Relaxed structures: R-3m RbNdS2(10-14) on R3m GeTe(11-20)

2 cells of RbNdS2(10-14) on 3 of GeTe(11-20), with [1-210] along [1-10-1]; the film is strained by +4.2% and −1.6% in the plane and −0.2% along its normal. The learned potential PET-MAD placed the film on the substrate, for up to three pairs of terminations. DFT then relaxed up to 6 Å on each side of the interface, with the rest of the substrate held and the rest of the film rigid, and the same atoms of each slab alone.

The interface (33 Ge, 12 Nd, 12 Rb, 24 S and 33 Te atoms), relaxed in r2SCAN+rVV10:
114
Lattice="4.3195 0 0 0.843 18.0058 0 0 0 53.76" pbc="T T F"
Te 4.105 2.761 7.016
Te 4.386 8.762 7.016
Te 4.667 14.764 7.016
Ge 4.02 0.068 7.285
Ge 4.301 6.07 7.285
Ge 4.582 12.072 7.285
Ge 2.08 2.937 8.896
Ge 2.361 8.939 8.896
Ge 2.642 14.941 8.896
Te 2.084 5.783 9.089
Te 2.365 11.785 9.089
Te 2.646 17.787 9.089
Te 4.142 2.795 11.283
Te 4.423 8.796 11.283
Te 4.704 14.798 11.283
Ge 4.233 0.078 11.361
Ge 4.514 6.08 11.361
Ge 4.795 12.082 11.361
Ge 2.281 2.988 13.346
Te 2.133 5.795 13.346
Ge 2.562 8.99 13.346
Te 2.414 11.797 13.346
Ge 2.843 14.992 13.346
Te 2.695 17.799 13.346
Te 4.152 2.794 15.434
Ge 4.582 5.989 15.434
Te 4.433 8.796 15.434
Ge 4.863 11.991 15.434
Te 4.714 14.798 15.434
Ge 5.144 17.993 15.434
Ge 2.281 2.988 17.523
Te 2.133 5.795 17.523
Ge 2.562 8.99 17.523
Te 2.414 11.797 17.523
Ge 2.843 14.992 17.523
Te 2.695 17.799 17.523
Te 4.152 2.794 19.611
Ge 4.582 5.989 19.611
Te 4.433 8.796 19.611
Ge 4.863 11.991 19.611
Te 4.714 14.798 19.611
Ge 5.144 17.993 19.611
Ge 2.281 2.988 21.7
Te 2.133 5.795 21.7
Ge 2.562 8.99 21.7
Te 2.414 11.797 21.7
Ge 2.843 14.992 21.7
Te 2.695 17.799 21.7
Ge 4.208 0.079 23.653
Ge 4.785 12.041 23.684
Te 4.11 2.792 23.802
Te 4.443 8.777 23.751
Te 4.668 14.772 23.807
Ge 4.579 6.02 23.852
Ge 2.48 8.87 25.929
Te 2.38 11.775 25.93
Te 2.65 17.785 25.898
Ge 2.108 3.011 26.016
Te 2.133 5.806 26.018
Ge 2.674 14.879 25.999
Ge 4.04 0.052 27.678
Te 4.47 8.809 27.807
Ge 4.614 12.055 27.76
Te 4.066 2.748 27.94
Te 4.633 14.741 27.922
Ge 0.401 6.187 28.235
S 1.594 6.368 30.371
Nd 3.7 4.434 30.93
Rb 3.48 0.114 31.069
Rb 4 9.341 31.111
S 2.05 15.623 31.114
Nd 4.18 13.849 31.197
S 1.529 2.674 31.322
S 1.981 11.866 31.273
S 3.72 4.72 33.738
S 4.152 13.672 33.994
Nd 1.52 2.783 34.119
Rb 1.734 7.276 34.051
Nd 1.963 11.794 34.107
Rb 2.157 16.277 34.214
S 4.077 9.84 34.35
S 3.654 0.903 34.362
S 1.531 2.862 36.968
S 1.952 11.865 36.968
Nd 3.636 0.882 37.19
Rb 3.847 5.382 37.192
Nd 4.058 9.885 37.19
Rb 4.268 14.385 37.192
S 1.844 7.901 37.415
S 2.265 16.904 37.415
S 3.6 0.924 40.032
S 4.022 9.927 40.032
Rb 1.596 3.444 40.255
Nd 1.807 7.948 40.254
Rb 2.018 12.447 40.255
Nd 2.229 16.951 40.254
S 3.913 5.964 40.478
S 4.335 14.967 40.478
S 1.787 7.882 43.178
S 2.208 16.885 43.178
Rb 3.691 1.419 43.36
Nd 3.909 5.964 43.391
Rb 4.112 10.422 43.36
Nd 4.331 14.967 43.391
S 1.711 3.986 43.526
S 2.132 12.989 43.526
Nd 1.698 3.794 46.313
S 3.896 5.78 46.265
Nd 2.119 12.797 46.313
S 4.318 14.783 46.265
S 3.832 2.002 46.612
Rb 1.912 8.387 46.604
S 4.254 11.005 46.612
Rb 2.334 17.39 46.604

The strained slab of R-3m RbNdS2(10-14) alone (12 Nd, 12 Rb and 24 S atoms), relaxed in r2SCAN+rVV10:
48
Lattice="4.3195 0 0 0.843 18.0058 0 0 0 28.8" pbc="T T F"
Rb 3.55 0.223 6.547
Rb 3.972 9.226 6.549
S 1.609 6.554 6.597
S 2.03 15.557 6.596
S 1.552 2.83 6.948
S 1.974 11.833 6.949
Nd 3.752 4.788 6.952
Nd 4.174 13.792 6.952
S 3.732 4.624 9.666
S 4.153 13.627 9.666
Nd 1.536 2.674 9.783
Rb 1.759 7.241 9.809
Nd 1.958 11.677 9.783
Rb 2.178 16.243 9.81
S 3.661 0.791 9.997
S 4.082 9.794 9.997
S 1.535 2.73 12.646
S 1.957 11.733 12.646
Nd 3.64 0.751 12.868
Rb 3.851 5.25 12.869
Nd 4.062 9.754 12.868
Rb 4.272 14.253 12.869
S 1.848 7.77 13.092
S 2.27 16.773 13.092
S 3.604 0.793 15.709
S 4.026 9.796 15.709
Rb 1.601 3.313 15.932
Nd 1.811 7.816 15.931
Rb 2.022 12.316 15.932
Nd 2.233 16.819 15.931
S 3.917 5.833 16.155
S 4.339 14.835 16.155
S 1.791 7.75 18.855
S 2.212 16.753 18.855
Rb 3.695 1.288 19.037
Rb 4.116 10.291 19.037
Nd 3.914 5.833 19.069
Nd 4.335 14.835 19.069
S 1.715 3.855 19.203
S 2.137 12.858 19.203
S 3.901 5.649 21.942
S 4.322 14.652 21.942
Nd 1.702 3.662 21.99
Nd 2.124 12.665 21.99
S 3.837 1.87 22.289
Rb 1.917 8.256 22.282
S 4.258 10.873 22.289
Rb 2.338 17.259 22.282
